Relaxed structures: WSeTe on ZrSe2

In the stack, the two sheets are strained by up to about 3% to share a cell.

The stack (Se23Te9W9Zr7), relaxed in r2SCAN+rVV10:
48
Lattice="10.153 0 0 -5.0765 8.7928 0 0 0 24.273" pbc="T T F"
Se 4.351 0.839 7.018
Se 0.725 2.093 7.017
Se 7.252 3.348 7.017
Se 3.627 4.606 7.017
Se 0 5.861 7.019
Se -3.626 7.119 7.017
Se 2.904 8.374 7.018
Zr 0 0 8.567
Zr 6.527 1.258 8.563
Zr 2.901 2.512 8.563
Zr -0.724 3.766 8.564
Zr 5.801 5.024 8.562
Zr 2.178 6.282 8.563
Zr -1.452 7.536 8.563
Se 2.177 0.423 10.119
Se 8.704 1.674 10.123
Se 5.079 2.932 10.122
Se 1.448 4.181 10.116
Se -2.181 5.447 10.114
Se 4.352 6.697 10.122
Se 0.73 7.955 10.107
Te 0.312 2.125 13.78
Te 3.692 2.123 13.782
Te 7.075 2.124 13.781
Te -1.377 5.053 13.791
Te 2.005 5.061 13.789
Te 5.388 5.054 13.78
Te -3.075 7.979 13.786
Te 0.306 7.986 13.797
Te 3.691 7.989 13.783
W 0.31 0.171 15.657
W 3.69 0.171 15.662
W 7.078 0.173 15.662
W -1.382 3.099 15.659
W 2.002 3.102 15.658
W 5.385 3.101 15.658
W -3.075 6.029 15.661
W 0.311 6.031 15.666
W 3.697 6.034 15.66
Se 0.31 2.123 17.286
Se 3.693 2.125 17.287
Se 7.077 2.125 17.287
Se -1.383 5.053 17.289
Se 2.004 5.055 17.289
Se 5.386 5.054 17.287
Se -3.077 7.985 17.288
Se 0.309 7.987 17.29
Se 3.694 7.987 17.287
